Relaxed structures: Fm-3m Al(111) on P4/nmm LaOBr(001)

15 cells of Al(111) on 6 of LaOBr(001), with [10-1] along [100]; the film is strained by +2.1% and −1.8% in the plane and +0.1% along its normal. The learned potential PET-MAD placed the film on the substrate, for up to three pairs of terminations. DFT then relaxed up to 6 Å on each side of the interface, with the rest of the substrate held and the rest of the film rigid, and the same atoms of each slab alone.

The interface (Al90Br36La36O36), relaxed in r2SCAN+rVV10:
198
Lattice="-8.2866 0 0 -4.1433 -12.4299 0 0 0 48" pbc="T T F"
Br -10.36 -12.427 6.541
Br -6.216 -12.427 6.541
Br -10.36 -8.283 6.541
Br -6.216 -8.283 6.541
Br -6.216 -4.14 6.541
Br -2.073 -4.14 6.541
La -8.283 -10.358 8.129
La -4.14 -10.358 8.129
La -8.283 -6.215 8.129
La -4.14 -6.215 8.129
La -8.283 -2.072 8.129
La -4.14 -2.072 8.129
O -12.423 -12.428 9.325
O -8.28 -12.428 9.325
O -10.354 -10.358 9.323
O -6.21 -10.358 9.323
O -8.28 -8.285 9.325
O -4.136 -8.285 9.325
O -10.354 -6.214 9.323
O -6.21 -6.214 9.323
O -8.28 -4.141 9.325
O -4.136 -4.141 9.325
O -6.21 -2.071 9.323
O -2.067 -2.071 9.323
La -10.357 -12.427 10.526
La -6.214 -12.427 10.526
La -10.357 -8.284 10.526
La -6.214 -8.284 10.526
La -6.214 -4.141 10.526
La -2.071 -4.141 10.526
Br -8.287 -10.358 12.018
Br -4.143 -10.358 12.018
Br -8.287 -6.215 12.018
Br -4.143 -6.215 12.018
Br -8.287 -2.072 12.018
Br -4.143 -2.072 12.018
Br -10.358 -8.287 14.043
Br -6.215 -8.287 14.043
Br -6.215 -4.143 14.043
Br -2.072 -4.143 14.043
Br -6.215 0 14.043
Br -2.072 0 14.043
La -8.287 -10.358 15.537
La -4.143 -10.358 15.537
La -8.287 -6.215 15.537
La -4.143 -6.215 15.537
La -8.287 -2.072 15.537
La -4.143 -2.072 15.537
O -10.358 -10.358 16.731
O -6.215 -10.358 16.731
O -8.287 -8.287 16.731
O -4.143 -8.287 16.731
O -6.215 -6.215 16.731
O -2.072 -6.215 16.731
O -8.287 -4.143 16.731
O -4.143 -4.143 16.731
O -6.215 -2.072 16.731
O -2.072 -2.072 16.731
O -4.143 0 16.731
O 0 0 16.731
La -10.358 -8.287 17.925
La -6.215 -8.287 17.925
La -6.215 -4.143 17.925
La -2.072 -4.143 17.925
La -6.215 0 17.925
La -2.072 0 17.925
Br -8.287 -10.358 19.419
Br -4.143 -10.358 19.419
Br -8.287 -6.215 19.419
Br -4.143 -6.215 19.419
Br -8.287 -2.072 19.419
Br -4.143 -2.072 19.419
Br -10.358 -8.287 21.444
Br -6.215 -8.287 21.444
Br -6.215 -4.143 21.444
Br -2.072 -4.143 21.444
Br -6.215 0 21.444
Br -2.072 0 21.444
La -8.286 -10.358 22.931
La -4.143 -10.358 22.929
La -8.287 -6.217 22.924
La -4.143 -6.217 22.924
La -8.286 -2.07 22.923
La -4.144 -2.07 22.923
O -8.287 -12.428 24.114
O -4.143 -12.428 24.118
O -10.36 -10.358 24.117
O -6.213 -10.358 24.118
O -8.287 -8.287 24.115
O -4.143 -8.288 24.119
O -6.214 -6.217 24.111
O -2.072 -6.217 24.109
O -8.287 -4.143 24.105
O -4.143 -4.143 24.105
O -6.215 -2.069 24.109
O -2.071 -2.07 24.109
La -10.358 -8.285 25.307
La -6.215 -8.285 25.307
La -6.215 -4.143 25.296
La -2.072 -4.142 25.293
La -6.215 -0.001 25.306
La -2.072 -0.001 25.306
Br -8.287 -10.358 26.844
Br -8.286 -6.209 26.837
Br -4.142 -6.201 26.843
Br -8.286 -2.084 26.841
Br -4.144 -2.077 26.836
Br -4.143 -10.358 26.864
Al -9.656 -10.391 30.318
Al -6.887 -10.393 30.317
Al -4.128 -10.388 30.302
Al -8.271 -7.908 30.313
Al -5.511 -7.903 30.296
Al -2.744 -7.902 30.295
Al -9.656 -5.416 30.319
Al -6.888 -5.418 30.323
Al -4.128 -5.408 30.316
Al -8.271 -2.939 30.312
Al -5.512 -2.933 30.315
Al -2.743 -2.932 30.316
Al -6.887 -0.443 30.3
Al -4.128 -0.441 30.316
Al -1.368 -0.443 30.302
Al -9.649 -12.04 32.653
Al -6.881 -12.041 32.651
Al -4.121 -12.04 32.655
Al -11.027 -9.552 32.651
Al -8.264 -9.554 32.66
Al -5.502 -9.552 32.651
Al -9.648 -7.072 32.656
Al -6.881 -7.073 32.655
Al -4.121 -7.071 32.654
Al -8.265 -4.581 32.662
Al -5.504 -4.579 32.655
Al -2.739 -4.579 32.653
Al -6.883 -2.097 32.656
Al -4.121 -2.097 32.66
Al -1.359 -2.096 32.656
Al -11.003 -11.229 34.967
Al -8.241 -11.229 34.967
Al -5.479 -11.229 34.967
Al -9.622 -8.743 34.967
Al -6.86 -8.743 34.967
Al -4.098 -8.743 34.967
Al -8.241 -6.258 34.967
Al -5.479 -6.258 34.967
Al -2.717 -6.258 34.967
Al -6.86 -3.772 34.967
Al -4.098 -3.772 34.967
Al -1.336 -3.772 34.967
Al -8.241 -1.286 34.967
Al -5.479 -1.286 34.967
Al -2.717 -1.286 34.967
Al -9.622 -10.401 37.267
Al -6.86 -10.401 37.267
Al -4.098 -10.401 37.267
Al -8.241 -7.915 37.267
Al -5.479 -7.915 37.267
Al -2.717 -7.915 37.267
Al -9.622 -5.429 37.267
Al -6.86 -5.429 37.267
Al -4.098 -5.429 37.267
Al -8.241 -2.943 37.267
Al -5.479 -2.943 37.267
Al -2.717 -2.943 37.267
Al -6.86 -0.457 37.267
Al -4.098 -0.457 37.267
Al -1.336 -0.457 37.267
Al -9.618 -12.034 39.561
Al -6.856 -12.034 39.561
Al -4.094 -12.034 39.561
Al -11 -9.548 39.561
Al -8.237 -9.548 39.561
Al -5.475 -9.548 39.561
Al -9.618 -7.062 39.561
Al -6.856 -7.062 39.561
Al -4.094 -7.062 39.561
Al -8.237 -4.576 39.561
Al -5.475 -4.576 39.561
Al -2.713 -4.576 39.561
Al -6.856 -2.09 39.561
Al -4.094 -2.09 39.561
Al -1.332 -2.09 39.561
Al -11 -11.187 41.879
Al -8.238 -11.187 41.879
Al -5.475 -11.187 41.879
Al -9.619 -8.701 41.879
Al -6.856 -8.701 41.879
Al -4.094 -8.701 41.879
Al -8.238 -6.215 41.879
Al -5.475 -6.215 41.879
Al -2.713 -6.215 41.879
Al -6.856 -3.729 41.879
Al -4.094 -3.729 41.879
Al -1.332 -3.729 41.879
Al -8.238 -1.243 41.879
Al -5.475 -1.243 41.879
Al -2.713 -1.243 41.879

The strained slab of Fm-3m Al(111) alone (Al90), relaxed in r2SCAN+rVV10:
90
Lattice="-8.2866 0 0 -4.1433 -12.4299 0 0 0 25.6" pbc="T T F"
Al -9.654 -10.364 6.997
Al -6.892 -10.364 6.997
Al -4.13 -10.364 6.997
Al -8.273 -7.878 6.998
Al -5.511 -7.878 6.997
Al -2.749 -7.878 6.997
Al -9.654 -5.392 6.998
Al -6.892 -5.392 6.997
Al -4.13 -5.392 6.997
Al -8.273 -2.906 6.997
Al -5.511 -2.906 6.997
Al -2.748 -2.906 6.997
Al -6.892 -0.42 6.997
Al -4.13 -0.42 6.997
Al -1.368 -0.42 6.997
Al -9.659 -12.006 9.341
Al -6.897 -12.006 9.341
Al -4.135 -12.006 9.341
Al -11.04 -9.52 9.341
Al -8.278 -9.52 9.341
Al -5.516 -9.52 9.341
Al -9.659 -7.034 9.341
Al -6.897 -7.034 9.341
Al -4.135 -7.034 9.341
Al -8.278 -4.548 9.341
Al -5.516 -4.548 9.341
Al -2.754 -4.548 9.341
Al -6.897 -2.062 9.341
Al -4.135 -2.062 9.341
Al -1.373 -2.062 9.341
Al -11.028 -11.171 11.649
Al -8.266 -11.171 11.649
Al -5.504 -11.171 11.649
Al -9.647 -8.685 11.649
Al -6.885 -8.685 11.649
Al -4.123 -8.685 11.649
Al -8.266 -6.199 11.649
Al -5.504 -6.199 11.649
Al -2.742 -6.199 11.649
Al -6.885 -3.713 11.649
Al -4.123 -3.713 11.649
Al -1.361 -3.713 11.649
Al -8.266 -1.228 11.649
Al -5.504 -1.228 11.649
Al -2.742 -1.228 11.649
Al -9.647 -10.343 13.948
Al -6.885 -10.343 13.948
Al -4.123 -10.343 13.948
Al -8.266 -7.857 13.948
Al -5.504 -7.857 13.948
Al -2.742 -7.857 13.948
Al -9.647 -5.371 13.948
Al -6.885 -5.371 13.948
Al -4.123 -5.371 13.948
Al -8.266 -2.885 13.948
Al -5.504 -2.885 13.948
Al -2.742 -2.885 13.948
Al -6.885 -0.399 13.948
Al -4.123 -0.399 13.948
Al -1.361 -0.399 13.948
Al -9.643 -11.976 16.242
Al -6.881 -11.976 16.242
Al -4.119 -11.976 16.242
Al -11.025 -9.489 16.242
Al -8.262 -9.489 16.242
Al -5.5 -9.489 16.242
Al -9.643 -7.003 16.242
Al -6.881 -7.003 16.242
Al -4.119 -7.003 16.242
Al -8.262 -4.518 16.242
Al -5.5 -4.518 16.242
Al -2.738 -4.518 16.242
Al -6.881 -2.032 16.242
Al -4.119 -2.032 16.242
Al -1.357 -2.032 16.242
Al -11.025 -11.129 18.56
Al -8.262 -11.129 18.56
Al -5.5 -11.129 18.56
Al -9.644 -8.643 18.56
Al -6.881 -8.643 18.56
Al -4.119 -8.643 18.56
Al -8.262 -6.157 18.56
Al -5.5 -6.157 18.56
Al -2.738 -6.157 18.56
Al -6.881 -3.671 18.56
Al -4.119 -3.671 18.56
Al -1.357 -3.671 18.56
Al -8.262 -1.185 18.56
Al -5.5 -1.185 18.56
Al -2.738 -1.185 18.56
